Relaxed structures: P-3m1 La2O3(0001) on Pnma SnSe(100)

4 cells of La2O3(0001) on 3 of SnSe(100), with [11-20] along [010]; the film is strained by +4.8% and +1.7% in the plane and −4.3% along its normal. The learned potential PET-MAD placed the film on the substrate, for up to three pairs of terminations. DFT then relaxed up to 6 Å on each side of the interface, with the rest of the substrate held and the rest of the film rigid, and the same atoms of each slab alone.

The interface (24 La, 36 O, 24 Se and 24 Sn atoms), relaxed in r2SCAN+rVV10:
108
Lattice="4.1122 0 0 0 13.8242 0 0 0 51.84" pbc="T T F"
Sn 3.068 4.126 6.578
Sn 3.068 8.734 6.578
Sn 3.068 13.342 6.578
Se 1.012 2.27 6.883
Se 1.012 6.878 6.883
Se 1.012 11.486 6.883
Se 3.067 4.575 9.28
Se 3.067 9.184 9.28
Se 3.067 13.792 9.28
Sn 1.01 1.81 9.583
Sn 1.01 6.418 9.583
Sn 1.01 11.026 9.583
Sn 3.084 2.869 12.342
Sn 3.084 7.477 12.342
Sn 3.084 12.085 12.342
Se 1.028 0.089 12.678
Se 1.028 4.697 12.678
Se 1.028 9.305 12.678
Se 3.084 2.393 15.067
Se 3.084 7.001 15.067
Se 3.084 11.609 15.067
Sn 1.028 0.565 15.402
Sn 1.028 5.173 15.402
Sn 1.028 9.781 15.402
Sn 3.084 4.043 18.085
Sn 3.084 8.651 18.085
Sn 3.084 13.259 18.085
Se 1.028 2.216 18.421
Se 1.028 6.824 18.421
Se 1.028 11.432 18.421
Se 3.084 4.519 20.81
Se 3.084 9.128 20.81
Se 3.084 13.736 20.81
Sn 1.028 1.739 21.145
Sn 1.028 6.347 21.145
Sn 1.028 10.955 21.145
Sn 3.079 12.242 23.739
Se 1.019 0.215 23.928
Sn 3.063 7.427 23.889
Sn 3.055 2.685 24.218
Se 1.012 9.28 24.198
Se 1.002 4.625 24.372
Se 3.097 11.666 26.571
Se 3.05 7.073 26.656
Sn 1.043 9.814 26.815
Se 3.054 2.313 26.976
Sn 0.997 5.259 26.955
Sn 0.972 0.326 27.069
O 0.905 0.194 29.196
O 0.866 7.085 29.532
O 2.82 10.638 29.898
La 2.914 8.21 29.973
La 2.972 1.42 30.142
La 0.722 11.719 30.132
O 2.951 3.809 30.246
La 0.891 4.95 30.356
O 0.898 2.197 31.493
O 3.071 13.171 31.457
O 2.901 6.377 31.567
O 0.766 9.406 31.62
La 2.91 10.616 32.944
La 0.87 0.306 33.001
La 2.91 3.694 32.968
La 0.833 7.329 32.965
O 0.853 4.828 33.414
O 0.868 11.775 33.517
O 2.934 1.465 33.645
O 2.888 8.41 33.671
O 0.853 0.33 35.383
O 2.909 3.785 35.383
O 0.853 7.242 35.383
O 2.909 10.698 35.383
La 2.913 1.445 35.987
La 0.857 4.901 35.987
La 2.913 8.357 35.987
La 0.857 11.813 35.987
O 0.851 2.629 37.407
O 2.907 6.085 37.407
O 0.851 9.541 37.407
O 2.907 12.997 37.407
La 0.857 0.35 38.82
La 2.913 3.806 38.82
La 0.857 7.262 38.82
La 2.913 10.718 38.82
O 2.913 1.467 39.429
O 0.857 4.923 39.429
O 2.913 8.379 39.429
O 0.857 11.835 39.429
O 0.856 0.353 41.189
O 2.912 3.809 41.189
O 0.856 7.266 41.189
O 2.912 10.722 41.189
La 2.912 1.478 41.811
La 0.856 4.934 41.811
La 2.912 8.39 41.811
La 0.856 11.846 41.811
O 0.856 2.643 43.21
O 2.912 6.099 43.21
O 0.856 9.555 43.21
O 2.912 13.011 43.21
La 0.861 0.538 44.694
La 2.917 3.994 44.694
La 0.861 7.45 44.694
La 2.917 10.906 44.694
O 2.917 1.606 45.237
O 0.86 5.062 45.237
O 2.917 8.518 45.237
O 0.86 11.975 45.237

The strained slab of P-3m1 La2O3(0001) alone (24 La and 36 O atoms), relaxed in r2SCAN+rVV10:
60
Lattice="4.1122 0 0 0 13.8242 0 0 0 30.24" pbc="T T F"
O 0.834 0.188 7.408
O 2.894 3.655 7.436
O 0.834 7.099 7.405
O 2.895 10.567 7.432
La 2.903 1.313 7.941
La 0.839 4.785 7.947
La 2.902 8.224 7.939
La 0.843 11.695 7.946
O 0.82 2.536 9.388
O 2.897 6.032 9.375
O 0.824 9.449 9.386
O 2.894 12.94 9.377
La 0.835 0.299 10.782
La 2.903 3.743 10.78
La 0.834 7.213 10.782
La 2.902 10.657 10.78
O 2.89 1.421 11.391
O 0.84 4.87 11.378
O 2.891 8.334 11.391
O 0.84 11.782 11.38
O 0.837 0.308 13.169
O 2.893 3.764 13.169
O 0.837 7.22 13.169
O 2.893 10.676 13.169
La 2.897 1.423 13.773
La 0.841 4.879 13.773
La 2.897 8.335 13.773
La 0.841 11.791 13.773
O 0.835 2.607 15.193
O 2.892 6.063 15.193
O 0.835 9.519 15.193
O 2.892 12.975 15.193
La 0.841 0.328 16.605
La 2.897 3.784 16.605
La 0.841 7.24 16.605
La 2.897 10.696 16.605
O 2.897 1.445 17.215
O 0.841 4.901 17.215
O 2.897 8.357 17.215
O 0.841 11.813 17.215
O 0.84 0.332 18.974
O 2.896 3.788 18.974
O 0.84 7.244 18.974
O 2.896 10.7 18.974
La 2.896 1.456 19.597
La 0.84 4.912 19.597
La 2.896 8.368 19.597
La 0.84 11.824 19.597
O 0.84 2.621 20.996
O 2.896 6.077 20.996
O 0.84 9.533 20.996
O 2.896 12.989 20.996
La 0.845 0.516 22.48
La 2.901 3.972 22.48
La 0.845 7.428 22.48
La 2.901 10.884 22.48
O 2.901 1.585 23.023
O 0.845 5.041 23.023
O 2.901 8.497 23.023
O 0.845 11.953 23.023
